Relaxed crystal structures

Zn2TeO5 (C2/c), relaxed in r2SCAN:
{"group": "C2/c", "cell": {"a": 10.284, "b": 5.198, "c": 7.172, "beta": 111.28}, "sites": [["Zn", "8f", 0.1408, 0.4835, 0.2378], ["Te", "4a", 0, 0, 0], ["O", "4e", 0, 0.8287, 0.25], ["O", "8f", 0.0823, 0.3157, 0.4611], ["O", "8f", 0.178, 0.1466, 0.1374]]}

Sc2GeO5 (C2/c), relaxed in r2SCAN:
{"group": "C2/c", "cell": {"a": 10.808, "b": 5.008, "c": 7.082, "beta": 113.35}, "sites": [["Sc", "8f", 0.1393, 0.5041, 0.2522], ["Ge", "4a", 0, 0, 0], ["O", "4e", 0, 0.8265, 0.25], ["O", "8f", 0.0769, 0.3189, 0.4589], ["O", "8f", 0.1721, 0.1483, 0.1418]]}

Lu2TiO5 (Pnma), relaxed in r2SCAN:
{"group": "Pnma", "cell": {"a": 10.167, "b": 3.612, "c": 11.136}, "sites": [["Lu", "4c", 0.1203, 0.25, 0.2249], ["Lu", "4c", 0.1354, 0.25, 0.556], ["Ti", "4c", 0.1692, 0.25, 0.883], ["O", "4c", -0.0009, 0.25, 0.8477], ["O", "4c", 0.2246, 0.25, 0.0458], ["O", "4c", 0.2504, 0.25, 0.7295], ["O", "4c", 0.2635, 0.25, 0.3856], ["O", "4c", 0.4947, 0.25, 0.106]]}

Sc2SiO5 (C2/c), relaxed in r2SCAN:
{"group": "C2/c", "cell": {"a": 10.673, "b": 10.38, "c": 10.493, "beta": 95.13}, "sites": [["Sc", "8f", 0.0166, 0.1413, 0.4309], ["Sc", "8f", 0.15, 0.3503, 0.937], ["Sc", "8f", 0.1813, 0.3159, 0.2478], ["Si", "4e", 0, 0.8646, 0.25], ["Si", "8f", 0.1668, 0.4012, 0.5449], ["O", "4e", 0, 0.2392, 0.25], ["O", "8f", 0.0147, 0.048, 0.6215], ["O", "8f", 0.0416, 0.3125, 0.5437], ["O", "8f", 0.1276, 0.2213, 0.7826], ["O", "8f", 0.1505, 0.4604, 0.1146], ["O", "8f", 0.1662, 0.2028, 0.0754], ["O", "8f", 0.1789, 0.4512, 0.3969], ["O", "8f", 0.2061, 0.1692, 0.3935]]}

Y2SiO5 (C2/c), relaxed in r2SCAN:
{"group": "C2/c", "cell": {"a": 11.167, "b": 11.106, "c": 11.085, "beta": 97.1}, "sites": [["Y", "8f", 0.0209, 0.1409, 0.4313], ["Y", "8f", 0.146, 0.3535, 0.9337], ["Y", "8f", 0.1862, 0.3219, 0.2518], ["Si", "4e", 0, 0.8687, 0.25], ["Si", "8f", 0.1665, 0.402, 0.5493], ["O", "4e", 0, 0.2413, 0.25], ["O", "8f", 0.0152, 0.0501, 0.6281], ["O", "8f", 0.0491, 0.3149, 0.5424], ["O", "8f", 0.1205, 0.2143, 0.7839], ["O", "8f", 0.1463, 0.47, 0.1164], ["O", "8f", 0.1664, 0.2099, 0.0767], ["O", "8f", 0.1841, 0.4474, 0.4105], ["O", "8f", 0.2126, 0.1657, 0.3885]]}
